Relaxed point defects in BiInTe3 (P21/m)

Each is one defect in a periodic cell, named by the atoms that it adds and removes. Nearby atoms may have rearranged, and its site needn't be the most stable one. Unless it was free, the lattice is the bulk crystal's, which may come from another functional.

One interstitial Cu atom (Bi10CuIn10Te30, charge +3), loosely relaxed in HSE06:
51
Lattice="-8.1333 8.5592 -0.211 -0.2122 4.2796 11.2129 8.1333 12.8389 0.211" pbc="T T T"
Te -2.241 13.888 0.13
Te -2.26 9.626 0.178
Te 6.089 13.904 0.261
Te 5.938 9.602 0.484
In -3.54 7.311 1.109
In -3.772 11.788 1.236
In -3.739 15.997 1.26
In 4.701 16.118 1.275
In 4.556 11.835 1.465
Te -0.131 2.91 3.712
Te -0.109 7.527 3.706
Te -0.12 11.924 3.699
Te -3.974 6.613 3.768
Cu 5.974 14.257 3.807
Te -0.249 16.091 3.81
Te -0.183 20.174 3.803
Te -4.254 11.629 3.903
Te -4.199 16.099 3.954
Te 4.193 16.596 3.978
Te 4.136 12.582 4.066
Bi -6.604 9.467 4.865
Bi 1.489 9.659 4.948
Bi 1.879 5.397 5.003
Bi 1.393 13.993 5.171
Bi 1.349 18.126 5.292
Bi -1.873 11.711 6.225
Bi -1.726 7.383 6.257
Bi -1.964 20.347 6.346
Bi -1.967 16.04 6.372
Bi 6.466 16.035 6.598
Te -4.102 9.5 6.888
Te -4.16 13.811 7.034
Te 3.895 9.653 7.155
Te 4.001 13.995 7.288
Te 4.014 18.114 7.278
Te 0.073 5.357 7.543
Te -0.052 9.593 7.48
Te -0.027 22.392 7.621
Te -0.237 13.85 7.664
Te -0.289 18.193 7.75
In -4.69 9.593 9.534
In -4.827 13.908 9.697
In 3.375 9.677 9.828
In 3.423 13.959 9.944
In 3.421 18.189 9.911
Te -6.167 11.679 10.755
Te 1.862 7.537 10.914
Te -2.209 9.623 11.039
Te 1.898 11.8 10.964
Te 2.022 20.36 11.028
Te 1.959 16.082 11.09

One interstitial Cu atom (Bi10CuIn10Te30, charge +2, atomic moments summing to 0.7 μB), relaxed in HSE06:
51
Lattice="-8.1333 8.5592 -0.211 -0.2122 4.2796 11.2129 8.1333 12.8389 0.211" pbc="T T T"
Te -2.132 5.392 0.122
Te -2.264 9.646 0.073
Te -2.264 13.881 0.128
Te 6.026 13.942 0.311
Te 5.938 9.57 0.416
In -3.655 7.499 1.246
In -3.767 11.751 1.21
In -3.737 15.997 1.26
In 4.562 11.793 1.442
In 4.56 16.087 1.444
Te -0.212 2.846 3.714
Te -0.111 7.515 3.66
Te -0.086 11.861 3.65
Te -0.183 16.079 3.732
Te -0.162 20.277 3.834
Te -4.184 7.307 3.911
Te -4.24 11.694 3.891
Cu 5.863 14.072 3.9
Te -4.208 16.068 3.947
Te 4.139 12.17 4.118
Te 4.1 16.101 4.154
Bi -6.422 9.499 4.852
Bi 1.518 9.63 4.947
Bi 1.79 5.396 4.961
Bi 1.547 13.979 5.012
Bi 1.517 18.143 5.123
Bi -1.821 7.431 6.181
Bi -1.805 11.745 6.187
Bi -1.879 16.05 6.289
Bi -1.783 20.331 6.417
Bi 6.489 16.006 6.591
Te -4.071 9.581 7.035
Te -4.161 13.846 6.976
Te 3.934 9.642 7.184
Te 4.011 18.117 7.231
Te 4.008 13.951 7.252
Te 0.031 5.4 7.489
Te -0.064 9.606 7.458
Te -0.141 13.882 7.537
Te -0.116 18.13 7.653
Te 0.02 22.423 7.667
In -4.842 13.913 9.624
In -4.704 9.646 9.673
In 3.338 9.656 9.829
In 3.401 13.935 9.905
In 3.424 18.22 9.881
Te -6.221 11.751 10.778
Te 1.842 7.514 10.919
Te 1.883 11.798 10.972
Te 1.976 20.355 11.033
Te 1.972 16.088 11.053

One interstitial Cu atom (Bi10CuIn10Te30, charge +1), relaxed in HSE06:
51
Lattice="-8.1333 8.5592 -0.211 -0.2122 4.2796 11.2129 8.1333 12.8389 0.211" pbc="T T T"
Te -2.143 5.437 0.016
Te -2.184 9.663 0.154
Te -2.186 13.925 0.163
Te 5.988 13.92 0.241
Te 5.977 9.59 0.262
In -3.627 7.496 1.262
In -3.643 11.793 1.299
In -3.651 16.077 1.272
In 4.587 16.093 1.346
In 4.567 11.768 1.371
Te -0.097 3.209 3.683
Te -0.145 7.474 3.672
Te -0.243 11.719 3.692
Te -0.219 16.096 3.69
Te -0.135 20.351 3.693
Te -4.196 7.538 3.911
Te -4.223 16.102 3.93
Te 4.067 11.561 4.032
Te -4.2 11.819 3.954
Te 4.131 16.417 4
Cu 3.944 13.998 4.387
Bi -6.485 9.631 4.732
Bi 1.623 5.348 4.963
Bi 1.517 9.588 4.994
Bi 1.26 13.898 4.984
Bi 1.563 18.223 4.98
Bi -1.856 7.391 6.213
Bi -1.939 11.674 6.277
Bi -1.955 16.027 6.263
Bi -1.785 20.289 6.254
Bi 6.394 15.978 6.456
Te -4.156 9.514 6.997
Te -4.179 13.822 7.056
Te 3.944 9.563 7.235
Te 3.987 13.796 7.183
Te 3.975 18.072 7.179
Te -0.078 5.292 7.522
Te -0.137 9.543 7.523
Te -0.097 18.123 7.521
Te -0.03 22.408 7.524
Te -0.156 13.871 7.561
In -4.757 9.704 9.633
In -4.753 13.962 9.703
In 3.396 13.93 9.827
In 3.375 18.224 9.812
In 3.403 9.659 9.892
Te -6.209 11.808 10.806
Te -6.206 16.097 10.829
Te 1.936 11.808 10.991
Te 1.958 16.075 10.976
Te 1.964 20.37 10.978

One interstitial Cu atom (Bi10CuIn10Te30, atomic moments summing to 0.6 μB), relaxed in HSE06:
51
Lattice="-8.1333 8.5592 -0.211 -0.2122 4.2796 11.2129 8.1333 12.8389 0.211" pbc="T T T"
Te -2.155 5.428 0.097
Te -2.155 9.693 0.168
Te 5.907 13.929 0.212
Te -2.22 13.993 0.172
Te 5.804 9.657 0.266
In -3.614 7.545 1.292
In -3.625 11.826 1.301
In -3.71 16.109 1.317
In 4.439 11.846 1.395
In 4.523 16.084 1.365
Te -0.002 3.159 3.74
Te -0.09 7.472 3.728
Te -0.089 11.746 3.74
Te -0.122 16.001 3.74
Te -0.063 20.35 3.758
Te -4.122 7.464 3.943
Te -4.104 11.79 3.968
Te -4.144 16.129 3.989
Te 4.084 16.167 4.035
Te 4.04 11.672 4.07
Cu 5.11 13.906 4.683
Bi -6.337 9.596 4.792
Bi 1.686 5.353 5.023
Bi 1.622 13.87 5.008
Bi 1.596 18.167 5.04
Bi 1.611 9.564 5.071
Bi -1.748 7.343 6.277
Bi -1.795 11.678 6.276
Bi -1.792 16.009 6.284
Bi -1.737 20.489 6.27
Bi 6.449 15.748 6.428
Te -4.053 9.508 7.041
Te -4.081 13.786 7.062
Te 4.035 18.026 7.172
Te 4.015 9.586 7.259
Te 3.932 13.833 7.348
Te 0.033 5.304 7.54
Te -0.018 13.846 7.522
Te -0.04 18.131 7.532
Te -0.065 9.536 7.586
Te 0.105 22.394 7.633
In -4.725 9.75 9.646
In -4.709 13.993 9.685
In 3.296 18.258 9.757
In 3.366 9.714 9.88
In 3.121 13.969 9.935
Te -6.179 11.855 10.818
Te -6.183 16.106 10.828
Te 1.932 20.434 10.945
Te 1.804 16.205 11.042
Te 1.819 11.758 11.105

One interstitial Cu atom (Bi10CuIn10Te30, charge -1), relaxed in HSE06:
51
Lattice="-8.1333 8.5592 -0.211 -0.2122 4.2796 11.2129 8.1333 12.8389 0.211" pbc="T T T"
Te -2.205 5.398 0.085
Te -2.171 9.672 0.133
Te -2.259 14.004 0.145
Te 5.709 9.644 0.233
In -3.617 7.537 1.301
In -3.611 11.812 1.294
In 4.445 16.051 1.321
In 4.374 11.844 1.371
In 4.382 7.539 1.544
Te 0.088 3.162 3.727
Te -0.045 11.752 3.749
Te -0.062 7.484 3.765
Te -0.112 15.977 3.791
Te 0.028 20.342 3.754
Te -4.065 7.435 3.956
Te -4.068 11.798 3.958
Te -4.112 16.148 4.011
Te 4.062 16.104 3.991
Te 4.055 11.669 4.055
Cu 5.223 13.896 4.6
Bi -6.244 9.591 4.789
Bi 1.668 13.864 5.041
Bi 1.688 5.379 5.077
Bi 1.674 9.575 5.104
Bi 1.611 18.145 5.126
Bi -1.727 20.744 6.137
Bi -1.68 7.36 6.327
Bi -1.767 11.679 6.262
Bi 6.467 15.576 6.309
Bi -1.727 16.025 6.338
Te -4.019 9.517 7.058
Te -4.059 13.756 7.065
Te 4.064 18.071 7.167
Te 4.029 9.613 7.262
Te 3.872 13.918 7.417
Te -0.011 13.812 7.539
Te 0.119 5.398 7.588
Te -0.036 9.594 7.605
Te 0.002 18.084 7.578
Te 0.206 22.416 7.641
In -4.775 9.752 9.634
In -4.75 13.98 9.659
In 3.135 18.229 9.688
In 3.31 9.707 9.854
In 2.973 13.946 9.959
Te -6.199 11.856 10.843
Te -6.187 16.089 10.847
Te 1.848 20.444 10.913
Te 1.703 16.209 11.092
Te 1.752 11.706 11.157
Te 5.595 18.191 11.35
